Relaxed point defects in MnSb2O6 (P-31m)

Each is one defect in a periodic cell, named by the atoms that it adds and removes. Nearby atoms may have rearranged, and its site needn't be the most stable one. Unless it was free, the lattice is the bulk crystal's, which may come from another functional.

One O vacancy (Mn8O47Sb16), relaxed in r2SCAN+U:
71
Lattice="-5.2193 -9.0401 0 0 18.0802 0 -5.2193 0 -9.3202" pbc="T T T"
O -8.77 -6.186 -8.901
O -8.776 -2.915 -8.887
O -6.169 -1.585 -8.895
O -8.583 0 -8.889
O -6.169 1.585 -8.895
O -8.776 2.915 -8.887
O -5.976 4.499 -8.891
O -8.77 6.186 -8.901
O -6.124 7.439 -8.906
O -6.124 10.642 -8.906
O -5.976 13.582 -8.891
Sb -7.852 -1.512 -7.812
Sb -7.852 1.512 -7.812
Sb -5.213 2.988 -7.826
Sb -5.249 6.019 -7.822
Sb -7.818 7.636 -7.815
Sb -7.818 10.445 -7.815
Sb -5.249 12.061 -7.822
Sb -5.213 15.092 -7.826
O -6.895 -2.896 -6.75
O -4.32 1.569 -6.752
O -6.895 2.896 -6.75
O -6.939 6.163 -6.781
O -6.939 11.917 -6.781
O -4.32 16.512 -6.752
O -7.128 0 -6.731
O -4.494 4.51 -6.749
O -4.296 7.398 -6.736
O -4.296 10.682 -6.736
O -4.494 13.57 -6.749
O -6.977 9.04 -6.596
Mn -7.868 -4.522 -5.512
Mn -5.295 0 -5.48
Mn -7.868 4.522 -5.512
Mn -5.206 9.04 -5.468
O -6.035 -4.522 -4.224
O -6.228 -1.604 -4.195
O -3.437 0 -4.243
O -6.228 1.604 -4.195
O -3.624 2.916 -4.249
O -6.035 4.522 -4.224
O -3.607 6.145 -4.197
O -6.212 7.417 -4.222
O -3.402 9.04 -4.197
O -6.212 10.663 -4.222
O -3.607 11.935 -4.197
O -3.624 15.164 -4.249
Sb -5.292 -3.019 -3.151
Sb -2.688 -1.519 -3.194
Sb -2.688 1.519 -3.194
Sb -5.292 3.019 -3.151
Sb -5.29 -6.027 -3.141
Sb -5.29 6.027 -3.141
Sb -2.68 7.534 -3.115
Sb -2.68 10.547 -3.115
O -4.543 -4.521 -2.077
O -4.345 -1.623 -2.094
O -1.979 0 -2.112
O -4.345 1.623 -2.094
O -1.754 2.895 -2.083
O -4.543 4.521 -2.077
O -1.742 6.13 -2.061
O -4.377 7.446 -2.058
O -4.377 10.634 -2.058
O -1.742 11.95 -2.061
O -1.754 15.185 -2.083
O -1.979 9.04 -1.998
Mn -5.471 9.04 -0.941
Mn -5.212 0 -0.823
Mn -2.653 4.523 -0.801
Mn -2.653 13.557 -0.801
